Relaxed structures from a DFT study of RuF adsorbed on Ru(0001) precovered with 5.9 N per nm²

They can include metastable forms and reference structures, such as a clean host or a free molecule. Learned potentials proposed many of the starting structures, and made any amorphous part.

A slab (FN6Ru65), relaxed in rev-vdW-DF2 with the first 32 atoms held:
72
Lattice="10.8425 0 0 -5.4212 9.3898 0 0 0 22.5" pbc="T T F"
Ru 0 1.565 6
Ru 2.711 1.565 6
Ru 5.421 1.565 6
Ru 8.132 1.565 6
Ru -1.355 3.912 6
Ru 1.355 3.912 6
Ru 4.066 3.912 6
Ru 6.777 3.912 6
Ru -2.711 6.26 6
Ru 0 6.26 6
Ru 2.711 6.26 6
Ru 5.421 6.26 6
Ru -4.066 8.607 6
Ru -1.355 8.607 6
Ru 1.355 8.607 6
Ru 4.066 8.607 6
Ru 1.355 0.783 8.138
Ru 4.066 0.783 8.138
Ru 6.777 0.783 8.138
Ru 9.487 0.783 8.138
Ru 0 3.13 8.138
Ru 2.711 3.13 8.138
Ru 5.421 3.13 8.138
Ru 8.132 3.13 8.138
Ru -1.355 5.477 8.138
Ru 1.355 5.477 8.138
Ru 4.066 5.477 8.138
Ru 6.777 5.477 8.138
Ru -2.711 7.825 8.138
Ru 0 7.825 8.138
Ru 2.711 7.825 8.138
Ru 5.421 7.825 8.138
Ru 5.43 1.554 10.248
Ru 0.003 6.258 10.249
Ru -4.082 8.603 10.249
Ru -0.007 1.552 10.278
Ru 2.714 1.565 10.294
Ru 8.134 1.561 10.253
Ru -1.344 3.923 10.284
Ru 1.366 3.921 10.25
Ru 4.052 3.923 10.277
Ru 6.795 3.9 10.296
Ru -2.722 6.261 10.295
Ru 2.701 6.253 10.3
Ru 5.424 6.262 10.252
Ru -1.346 8.61 10.28
Ru 1.352 8.605 10.277
Ru 4.085 8.607 10.299
Ru 2.712 7.836 12.322
Ru 6.78 0.733 12.43
Ru 1.352 0.813 12.375
Ru 4.071 0.771 12.393
Ru 9.492 0.775 12.405
Ru -0.017 3.08 12.381
Ru 2.752 3.112 12.387
Ru 5.393 3.159 12.383
Ru 8.186 3.209 12.421
Ru 6.815 5.418 12.412
Ru -1.432 5.488 12.398
Ru 4.032 5.46 12.381
Ru -2.668 7.843 12.381
Ru -0.007 7.875 12.385
Ru 1.379 5.502 12.468
Ru 5.384 7.852 12.466
N 1.368 3.808 13.468
N 5.398 6.169 13.475
N -0.09 6.338 13.482
N -3.983 8.672 13.479
N 5.346 1.624 13.624
N 8.254 1.632 13.65
Ru 6.796 2.343 14.601
F 6.773 3.244 16.241

A slab (FN6Ru65), relaxed in rev-vdW-DF2 with the first 32 atoms held:
72
Lattice="10.8425 0 0 -5.4212 9.3898 0 0 0 22.5" pbc="T T F"
Ru 0 1.565 6
Ru 2.711 1.565 6
Ru 5.421 1.565 6
Ru 8.132 1.565 6
Ru -1.355 3.912 6
Ru 1.355 3.912 6
Ru 4.066 3.912 6
Ru 6.777 3.912 6
Ru -2.711 6.26 6
Ru 0 6.26 6
Ru 2.711 6.26 6
Ru 5.421 6.26 6
Ru -4.066 8.607 6
Ru -1.355 8.607 6
Ru 1.355 8.607 6
Ru 4.066 8.607 6
Ru 1.355 0.783 8.138
Ru 4.066 0.783 8.138
Ru 6.777 0.783 8.138
Ru 9.487 0.783 8.138
Ru 0 3.13 8.138
Ru 2.711 3.13 8.138
Ru 5.421 3.13 8.138
Ru 8.132 3.13 8.138
Ru -1.355 5.477 8.138
Ru 1.355 5.477 8.138
Ru 4.066 5.477 8.138
Ru 6.777 5.477 8.138
Ru -2.711 7.825 8.138
Ru 0 7.825 8.138
Ru 2.711 7.825 8.138
Ru 5.421 7.825 8.138
Ru 5.416 1.555 10.235
Ru -0.016 1.55 10.293
Ru 2.722 1.563 10.287
Ru 8.143 1.556 10.265
Ru -1.341 3.916 10.28
Ru 1.368 3.922 10.26
Ru 4.052 3.91 10.271
Ru 6.791 3.907 10.296
Ru -2.719 6.258 10.279
Ru 0.017 6.261 10.251
Ru 2.705 6.255 10.319
Ru 5.434 6.256 10.25
Ru -4.083 8.597 10.276
Ru -1.341 8.612 10.283
Ru 1.348 8.606 10.289
Ru 4.08 8.617 10.269
Ru 1.379 0.732 12.319
Ru -2.729 7.879 12.316
Ru 3.993 0.728 12.417
Ru 6.744 0.773 12.426
Ru -0.022 3.08 12.377
Ru 2.751 3.102 12.386
Ru 5.379 3.149 12.381
Ru 8.181 3.217 12.409
Ru 4.049 5.432 12.387
Ru 6.838 5.433 12.401
Ru -1.422 5.481 12.379
Ru 2.669 7.819 12.394
Ru -0.003 7.869 12.392
Ru 9.508 0.808 12.485
Ru 1.377 5.49 12.476
Ru 5.462 7.838 12.47
N 1.365 3.789 13.471
N 5.448 6.145 13.469
N -0.088 6.328 13.482
N 3.996 8.55 13.514
N 5.292 1.609 13.609
N 8.181 1.713 13.664
Ru 6.714 2.372 14.609
F 6.658 3.304 16.232

A slab (FN6Ru65), relaxed in rev-vdW-DF2 with the first 32 atoms held:
72
Lattice="10.8425 0 0 -5.4212 9.3898 0 0 0 22.5" pbc="T T F"
Ru 0 1.565 6
Ru 2.711 1.565 6
Ru 5.421 1.565 6
Ru 8.132 1.565 6
Ru -1.355 3.912 6
Ru 1.355 3.912 6
Ru 4.066 3.912 6
Ru 6.777 3.912 6
Ru -2.711 6.26 6
Ru 0 6.26 6
Ru 2.711 6.26 6
Ru 5.421 6.26 6
Ru -4.066 8.607 6
Ru -1.355 8.607 6
Ru 1.355 8.607 6
Ru 4.066 8.607 6
Ru 1.355 0.783 8.138
Ru 4.066 0.783 8.138
Ru 6.777 0.783 8.138
Ru 9.487 0.783 8.138
Ru 0 3.13 8.138
Ru 2.711 3.13 8.138
Ru 5.421 3.13 8.138
Ru 8.132 3.13 8.138
Ru -1.355 5.477 8.138
Ru 1.355 5.477 8.138
Ru 4.066 5.477 8.138
Ru 6.777 5.477 8.138
Ru -2.711 7.825 8.138
Ru 0 7.825 8.138
Ru 2.711 7.825 8.138
Ru 5.421 7.825 8.138
Ru 8.127 1.556 10.249
Ru 4.05 3.885 10.249
Ru 5.444 6.26 10.244
Ru -4.075 8.609 10.246
Ru -0.001 1.553 10.282
Ru 2.709 1.562 10.295
Ru 5.44 1.558 10.252
Ru -1.348 3.925 10.294
Ru 1.36 3.932 10.262
Ru 6.787 3.91 10.291
Ru -2.733 6.254 10.299
Ru 0.02 6.252 10.265
Ru 2.691 6.252 10.272
Ru -1.35 8.599 10.285
Ru 1.339 8.625 10.275
Ru 4.081 8.609 10.291
Ru 4.078 5.441 12.312
Ru 1.349 0.812 12.387
Ru 4.047 0.763 12.383
Ru 9.521 0.788 12.394
Ru -0.012 3.094 12.394
Ru 2.739 3.107 12.383
Ru 5.39 3.175 12.379
Ru 8.168 3.214 12.408
Ru 6.789 5.407 12.437
Ru -1.443 5.486 12.413
Ru -2.671 7.829 12.393
Ru 2.744 7.824 12.35
Ru -0.002 7.855 12.39
Ru 6.791 0.746 12.472
Ru 1.417 5.513 12.539
Ru 5.377 7.832 12.489
N 5.338 1.611 13.47
N 8.249 1.638 13.486
N 1.364 3.786 13.494
N -0.125 6.327 13.496
N -3.976 8.661 13.48
N 5.297 6.194 13.663
Ru 3.634 6.799 14.407
F 2.569 6.851 15.93
